Relaxed surfaces of N9Ni26Zn8 (Amm2)

Miller indices refer to the conventional cell with roughly a = 3.7 Å, b = 3.7 Å, c = 63.7 Å. A slab's termination, or an adsorbate's site, needn't be the most stable one. Unless it was free, the lattice is the bulk crystal's, which may come from another functional.

A (001) slab with CO2H added as an adsorbate (1 C, 1 H, 18 N, 52 Ni, 2 O and 16 Zn atoms), relaxed in r2SCAN with the first 76 atoms held:
90
Lattice="3.7118 3.7355 0 -3.7118 3.7355 0 0 0 43.908" pbc="T T F"
N -1.856 3.736 5.745
N 1.856 3.736 5.745
Ni 0 0 5.895
Ni -1.856 1.868 5.899
Ni 1.856 1.868 5.899
Ni 0 3.736 5.895
Ni -1.856 3.736 7.642
Ni 1.856 3.736 7.642
Zn 0 1.868 7.651
Zn 0 5.603 7.651
Ni 0 0 9.517
Ni -1.856 1.868 9.493
Ni 1.856 1.868 9.493
N -1.856 3.736 9.515
Ni 0 3.736 9.517
N 1.856 3.736 9.515
Zn 0 1.868 11.372
Ni -1.856 3.736 11.373
Ni 1.856 3.736 11.373
Zn 0 5.603 11.372
Ni 0 0 13.237
Ni -1.856 1.868 13.237
Ni 1.856 1.868 13.237
N -1.856 3.736 13.237
Ni 0 3.736 13.237
N 1.856 3.736 13.237
Zn 0 1.868 15.1
Ni -1.856 3.736 15.099
Ni 1.856 3.736 15.099
Zn 0 5.603 15.1
Ni 0 0 16.962
Ni -1.856 1.868 16.961
Ni 1.856 1.868 16.961
N -1.856 3.736 16.961
Ni 0 3.736 16.962
N 1.856 3.736 16.961
Zn 0 1.868 18.823
Ni -1.856 3.736 18.823
Ni 1.856 3.736 18.823
Zn 0 5.603 18.823
Ni 0 0 20.686
Ni -1.856 1.868 20.686
Ni 1.856 1.868 20.686
N -1.856 3.736 20.686
Ni 0 3.736 20.686
N 1.856 3.736 20.686
Zn 0 1.868 22.549
Ni -1.856 3.736 22.549
Ni 1.856 3.736 22.549
Zn 0 5.603 22.549
Ni 0 0 24.412
Ni -1.856 1.868 24.411
Ni 1.856 1.868 24.411
N -1.856 3.736 24.41
Ni 0 3.736 24.412
N 1.856 3.736 24.41
Zn 0 1.868 26.272
Ni -1.856 3.736 26.275
Ni 1.856 3.736 26.275
Zn 0 5.603 26.272
Ni 0 0 28.139
Ni -1.856 1.868 28.14
Ni 1.856 1.868 28.14
N -1.856 3.736 28.136
Ni 0 3.736 28.139
N 1.856 3.736 28.136
Zn 0 1.868 29.983
Ni -1.856 3.736 30.002
Ni 1.856 3.736 30.002
Zn 0 5.603 29.983
Ni 0 0 31.844
Ni -1.856 1.868 31.828
Ni 1.856 1.868 31.828
Ni 0 3.736 31.844
N -1.856 3.736 31.885
N 1.856 3.736 31.885
Zn 0 5.604 33.595
Zn 0 1.866 33.656
Ni -1.859 3.735 33.724
Ni 1.859 3.735 33.724
Ni 0 3.749 35.516
Ni -1.838 5.604 35.519
Ni 1.838 5.604 35.519
Ni 0 7.455 35.53
N 0 5.602 35.693
N 0 1.875 36.159
C 0 1.793 37.568
O 0 3.013 38.14
O 0 0.758 38.197
H 0 2.878 39.097

A (001) slab with CO2H added as an adsorbate (1 C, 1 H, 18 N, 52 Ni, 2 O and 16 Zn atoms), relaxed in r2SCAN with the first 76 atoms held:
90
Lattice="3.7118 3.7355 0 -3.7118 3.7355 0 0 0 43.908" pbc="T T F"
N 0 1.868 5.668
N 0 5.603 5.668
Ni 0 0 5.881
Ni -1.856 1.868 5.876
Ni 1.856 1.868 5.876
Ni 0 3.736 5.881
Ni -1.856 3.736 7.685
Ni 1.856 3.736 7.685
Zn 0 1.868 7.784
Zn 0 5.603 7.784
N -1.856 3.736 9.523
N 1.856 3.736 9.523
Ni 0 0 9.564
Ni -1.856 1.868 9.58
Ni 1.856 1.868 9.58
Ni 0 3.736 9.564
Zn 0 1.868 11.425
Ni -1.856 3.736 11.406
Ni 1.856 3.736 11.406
Zn 0 5.603 11.425
Ni 0 0 13.269
Ni -1.856 1.868 13.268
Ni 1.856 1.868 13.268
N -1.856 3.736 13.272
Ni 0 3.736 13.269
N 1.856 3.736 13.272
Zn 0 1.868 15.136
Ni -1.856 3.736 15.133
Ni 1.856 3.736 15.133
Zn 0 5.603 15.136
Ni 0 0 16.995
Ni -1.856 1.868 16.997
Ni 1.856 1.868 16.997
N -1.856 3.736 16.998
Ni 0 3.736 16.995
N 1.856 3.736 16.998
Zn 0 1.868 18.859
Ni -1.856 3.736 18.859
Ni 1.856 3.736 18.859
Zn 0 5.603 18.859
Ni 0 0 20.722
Ni -1.856 1.868 20.722
Ni 1.856 1.868 20.722
N -1.856 3.736 20.722
Ni 0 3.736 20.722
N 1.856 3.736 20.722
Zn 0 1.868 22.585
Ni -1.856 3.736 22.585
Ni 1.856 3.736 22.585
Zn 0 5.603 22.585
Ni 0 0 24.446
Ni -1.856 1.868 24.447
Ni 1.856 1.868 24.447
N -1.856 3.736 24.447
Ni 0 3.736 24.446
N 1.856 3.736 24.447
Zn 0 1.868 26.308
Ni -1.856 3.736 26.309
Ni 1.856 3.736 26.309
Zn 0 5.603 26.308
Ni 0 0 28.171
Ni -1.856 1.868 28.171
Ni 1.856 1.868 28.171
N -1.856 3.736 28.171
Ni 0 3.736 28.171
N 1.856 3.736 28.171
Zn 0 1.868 30.036
Ni -1.856 3.736 30.035
Ni 1.856 3.736 30.035
Zn 0 5.603 30.036
Ni 0 0 31.891
Ni -1.856 1.868 31.915
Ni 1.856 1.868 31.915
N -1.856 3.736 31.893
Ni 0 3.736 31.891
N 1.856 3.736 31.893
Ni -1.856 3.733 33.729
Zn -0.002 1.869 33.776
Ni 1.855 3.735 33.758
Zn 0.002 5.604 33.776
Ni 0.003 0.003 35.507
Ni -1.856 1.875 35.523
Ni -0.004 3.739 35.509
Ni -1.856 5.599 35.506
N 1.856 3.739 35.616
N -1.856 3.746 36.179
C -1.863 3.667 37.587
O -1.85 2.634 38.219
O -1.887 4.889 38.154
H -1.895 4.758 39.113

A (001) slab (18 N, 52 Ni and 16 Zn atoms), relaxed in r2SCAN with the first 76 atoms held:
86
Lattice="3.7118 3.7355 0 -3.7118 3.7355 0 0 0 43.908" pbc="T T F"
N -1.856 3.736 5.745
N 1.856 3.736 5.745
Ni 0 0 5.895
Ni -1.856 1.868 5.899
Ni 1.856 1.868 5.899
Ni 0 3.736 5.895
Ni -1.856 3.736 7.642
Ni 1.856 3.736 7.642
Zn 0 1.868 7.651
Zn 0 5.603 7.651
Ni 0 0 9.517
Ni -1.856 1.868 9.493
Ni 1.856 1.868 9.493
N -1.856 3.736 9.515
Ni 0 3.736 9.517
N 1.856 3.736 9.515
Zn 0 1.868 11.372
Ni -1.856 3.736 11.373
Ni 1.856 3.736 11.373
Zn 0 5.603 11.372
Ni 0 0 13.237
Ni -1.856 1.868 13.237
Ni 1.856 1.868 13.237
N -1.856 3.736 13.237
Ni 0 3.736 13.237
N 1.856 3.736 13.237
Zn 0 1.868 15.1
Ni -1.856 3.736 15.099
Ni 1.856 3.736 15.099
Zn 0 5.603 15.1
Ni 0 0 16.962
Ni -1.856 1.868 16.961
Ni 1.856 1.868 16.961
N -1.856 3.736 16.961
Ni 0 3.736 16.962
N 1.856 3.736 16.961
Zn 0 1.868 18.823
Ni -1.856 3.736 18.823
Ni 1.856 3.736 18.823
Zn 0 5.603 18.823
Ni 0 0 20.686
Ni -1.856 1.868 20.686
Ni 1.856 1.868 20.686
N -1.856 3.736 20.686
Ni 0 3.736 20.686
N 1.856 3.736 20.686
Zn 0 1.868 22.549
Ni -1.856 3.736 22.549
Ni 1.856 3.736 22.549
Zn 0 5.603 22.549
Ni 0 0 24.412
Ni -1.856 1.868 24.411
Ni 1.856 1.868 24.411
N -1.856 3.736 24.41
Ni 0 3.736 24.412
N 1.856 3.736 24.41
Zn 0 1.868 26.272
Ni -1.856 3.736 26.275
Ni 1.856 3.736 26.275
Zn 0 5.603 26.272
Ni 0 0 28.139
Ni -1.856 1.868 28.14
Ni 1.856 1.868 28.14
N -1.856 3.736 28.136
Ni 0 3.736 28.139
N 1.856 3.736 28.136
Zn 0 1.868 29.983
Ni -1.856 3.736 30.002
Ni 1.856 3.736 30.002
Zn 0 5.603 29.983
Ni 0 0 31.844
Ni -1.856 1.868 31.828
Ni 1.856 1.868 31.828
Ni 0 3.736 31.844
N -1.856 3.736 31.885
N 1.856 3.736 31.885
Zn 0 1.868 33.618
Zn 0 5.603 33.618
Ni -1.856 3.735 33.722
Ni 1.856 3.735 33.722
Ni 0 0 35.52
Ni -1.856 1.868 35.524
Ni 1.856 1.868 35.524
Ni 0 3.736 35.52
N 0 1.868 35.734
N 0 5.603 35.734

A (001) slab with CO2H added as an adsorbate (1 C, 1 H, 18 N, 52 Ni, 2 O and 16 Zn atoms), relaxed in r2SCAN with the first 76 atoms held:
90
Lattice="3.7118 3.7355 0 -3.7118 3.7355 0 0 0 43.908" pbc="T T F"
N 0 1.868 5.668
N 0 5.603 5.668
Ni 0 0 5.881
Ni -1.856 1.868 5.876
Ni 1.856 1.868 5.876
Ni 0 3.736 5.881
Ni -1.856 3.736 7.685
Ni 1.856 3.736 7.685
Zn 0 1.868 7.784
Zn 0 5.603 7.784
N -1.856 3.736 9.523
N 1.856 3.736 9.523
Ni 0 0 9.564
Ni -1.856 1.868 9.58
Ni 1.856 1.868 9.58
Ni 0 3.736 9.564
Zn 0 1.868 11.425
Ni -1.856 3.736 11.406
Ni 1.856 3.736 11.406
Zn 0 5.603 11.425
Ni 0 0 13.269
Ni -1.856 1.868 13.268
Ni 1.856 1.868 13.268
N -1.856 3.736 13.272
Ni 0 3.736 13.269
N 1.856 3.736 13.272
Zn 0 1.868 15.136
Ni -1.856 3.736 15.133
Ni 1.856 3.736 15.133
Zn 0 5.603 15.136
Ni 0 0 16.995
Ni -1.856 1.868 16.997
Ni 1.856 1.868 16.997
N -1.856 3.736 16.998
Ni 0 3.736 16.995
N 1.856 3.736 16.998
Zn 0 1.868 18.859
Ni -1.856 3.736 18.859
Ni 1.856 3.736 18.859
Zn 0 5.603 18.859
Ni 0 0 20.722
Ni -1.856 1.868 20.722
Ni 1.856 1.868 20.722
N -1.856 3.736 20.722
Ni 0 3.736 20.722
N 1.856 3.736 20.722
Zn 0 1.868 22.585
Ni -1.856 3.736 22.585
Ni 1.856 3.736 22.585
Zn 0 5.603 22.585
Ni 0 0 24.446
Ni -1.856 1.868 24.447
Ni 1.856 1.868 24.447
N -1.856 3.736 24.447
Ni 0 3.736 24.446
N 1.856 3.736 24.447
Zn 0 1.868 26.308
Ni -1.856 3.736 26.309
Ni 1.856 3.736 26.309
Zn 0 5.603 26.308
Ni 0 0 28.171
Ni -1.856 1.868 28.171
Ni 1.856 1.868 28.171
N -1.856 3.736 28.171
Ni 0 3.736 28.171
N 1.856 3.736 28.171
Zn 0 1.868 30.036
Ni -1.856 3.736 30.035
Ni 1.856 3.736 30.035
Zn 0 5.603 30.036
Ni 0 0 31.891
Ni -1.856 1.868 31.915
Ni 1.856 1.868 31.915
N -1.856 3.736 31.893
Ni 0 3.736 31.891
N 1.856 3.736 31.893
Zn 0.009 1.872 33.754
Ni 1.784 3.671 33.781
Ni -1.779 3.804 33.788
Zn -0.017 5.59 33.759
Ni 1.842 5.596 35.423
Ni -0.007 7.457 35.423
N -1.886 3.702 35.618
N 1.864 3.747 35.612
Ni 1.829 1.856 35.758
Ni -0.012 3.707 35.776
O 1.603 1.869 37.686
O 0.008 3.473 37.699
C 0.808 2.669 38.235
H 0.805 2.659 39.335

A (001) slab with CO2H added as an adsorbate (1 C, 1 H, 18 N, 52 Ni, 2 O and 16 Zn atoms), relaxed in r2SCAN with the first 76 atoms held:
90
Lattice="3.7118 3.7355 0 -3.7118 3.7355 0 0 0 43.908" pbc="T T F"
N -1.856 3.736 5.745
N 1.856 3.736 5.745
Ni 0 0 5.895
Ni -1.856 1.868 5.899
Ni 1.856 1.868 5.899
Ni 0 3.736 5.895
Ni -1.856 3.736 7.642
Ni 1.856 3.736 7.642
Zn 0 1.868 7.651
Zn 0 5.603 7.651
Ni 0 0 9.517
Ni -1.856 1.868 9.493
Ni 1.856 1.868 9.493
N -1.856 3.736 9.515
Ni 0 3.736 9.517
N 1.856 3.736 9.515
Zn 0 1.868 11.372
Ni -1.856 3.736 11.373
Ni 1.856 3.736 11.373
Zn 0 5.603 11.372
Ni 0 0 13.237
Ni -1.856 1.868 13.237
Ni 1.856 1.868 13.237
N -1.856 3.736 13.237
Ni 0 3.736 13.237
N 1.856 3.736 13.237
Zn 0 1.868 15.1
Ni -1.856 3.736 15.099
Ni 1.856 3.736 15.099
Zn 0 5.603 15.1
Ni 0 0 16.962
Ni -1.856 1.868 16.961
Ni 1.856 1.868 16.961
N -1.856 3.736 16.961
Ni 0 3.736 16.962
N 1.856 3.736 16.961
Zn 0 1.868 18.823
Ni -1.856 3.736 18.823
Ni 1.856 3.736 18.823
Zn 0 5.603 18.823
Ni 0 0 20.686
Ni -1.856 1.868 20.686
Ni 1.856 1.868 20.686
N -1.856 3.736 20.686
Ni 0 3.736 20.686
N 1.856 3.736 20.686
Zn 0 1.868 22.549
Ni -1.856 3.736 22.549
Ni 1.856 3.736 22.549
Zn 0 5.603 22.549
Ni 0 0 24.412
Ni -1.856 1.868 24.411
Ni 1.856 1.868 24.411
N -1.856 3.736 24.41
Ni 0 3.736 24.412
N 1.856 3.736 24.41
Zn 0 1.868 26.272
Ni -1.856 3.736 26.275
Ni 1.856 3.736 26.275
Zn 0 5.603 26.272
Ni 0 0 28.139
Ni -1.856 1.868 28.14
Ni 1.856 1.868 28.14
N -1.856 3.736 28.136
Ni 0 3.736 28.139
N 1.856 3.736 28.136
Zn 0 1.868 29.983
Ni -1.856 3.736 30.002
Ni 1.856 3.736 30.002
Zn 0 5.603 29.983
Ni 0 0 31.844
Ni -1.856 1.868 31.828
Ni 1.856 1.868 31.828
Ni 0 3.736 31.844
N -1.856 3.736 31.885
N 1.856 3.736 31.885
Zn 0.016 1.881 33.6
Zn -0.023 5.583 33.583
Ni 1.809 3.69 33.72
Ni -1.806 3.781 33.74
Ni 1.815 5.601 35.431
Ni 0.001 7.425 35.427
N 0.001 5.601 35.642
N -0.079 1.78 35.653
Ni -0.064 3.691 35.718
Ni -1.895 5.532 35.728
O 0.273 3.738 37.648
O 1.86 2.13 37.657
C 1.079 2.949 38.195
H 1.111 2.987 39.296
